Relaxed point defects in Ba2O3 (P4/nmm)

Each is one defect in a periodic cell, named by the atoms that it adds and removes. Nearby atoms may have rearranged, and its site needn't be the most stable one. Unless it was free, the lattice is the bulk crystal's, which may come from another functional.

Ba in place of one O atom (Ba33O47, charge +4), loosely relaxed in r2SCAN:
80
Lattice="7.6903 7.6903 0 -7.6903 7.6903 0 0 0 12.6357" pbc="T T T"
Ba -1.188 3.488 1.041
Ba -1.189 13.815 1.04
O 6.027 8.651 1.108
Ba -4.659 6.644 1.328
Ba -4.658 10.66 1.328
Ba 2.752 6.681 1.369
Ba -0.934 6.876 1.373
O 1.001 8.652 1.427
Ba -0.934 10.427 1.374
Ba 2.753 10.618 1.372
O 1.001 4.732 1.469
O -2.934 8.652 1.47
O 1.001 12.567 1.469
O 4.651 4.703 1.649
O -3.04 4.91 1.648
Ba 0.363 0.964 2.331
O -0.789 2.657 3.808
O 6.905 6.955 3.807
O 2.66 2.68 3.898
O -0.957 6.73 3.874
O 2.927 6.775 3.876
O -5.028 6.931 3.898
O 2.928 10.526 3.876
O -0.957 10.572 3.873
Ba 0.962 4.799 4.517
Ba -2.895 8.653 4.515
Ba 0.964 12.503 4.517
Ba -2.905 4.824 4.556
Ba 4.785 4.786 4.555
Ba 0.966 8.652 4.554
Ba 4.835 8.651 4.719
O -0.966 2.934 5.266
O -0.97 6.72 5.346
Ba -6.65 8.65 5.313
O -0.969 10.588 5.346
O -0.966 14.367 5.265
O 2.89 2.898 5.356
O -4.797 6.716 5.356
O 2.907 6.743 5.352
O 2.909 10.562 5.351
O 0.965 4.737 7.206
O -2.876 4.793 7.192
O 4.813 4.819 7.191
O -2.97 8.652 7.215
O 0.964 8.653 7.203
O 0.966 12.566 7.206
O 4.919 8.651 7.276
O 0.877 0.962 7.622
Ba -0.958 6.736 7.895
Ba 2.888 6.744 7.925
Ba -0.958 10.57 7.894
Ba 2.888 10.561 7.923
Ba 2.895 2.899 8.103
Ba -4.796 6.715 8.104
Ba -0.986 2.942 8.239
Ba -0.986 14.361 8.241
O -2.922 4.841 8.661
O 4.766 4.775 8.661
O 0.994 4.872 8.678
O -2.846 8.654 8.692
O 0.957 8.655 8.682
O 4.768 8.653 8.744
O 0.996 12.433 8.679
O -6.584 8.652 9.035
O -0.984 3.003 11.028
O -0.982 14.3 11.029
Ba 4.711 4.73 11.111
Ba -2.98 4.888 11.109
Ba 0.986 4.87 11.183
Ba -2.898 8.649 11.219
Ba 0.977 8.648 11.206
Ba 0.985 12.436 11.181
O 2.816 2.835 11.33
O -4.875 6.776 11.331
Ba 4.843 8.648 11.273
Ba 0.843 0.959 11.382
O -0.999 6.673 11.444
O 2.932 6.746 11.428
O -0.998 10.63 11.445
O 2.933 10.557 11.427
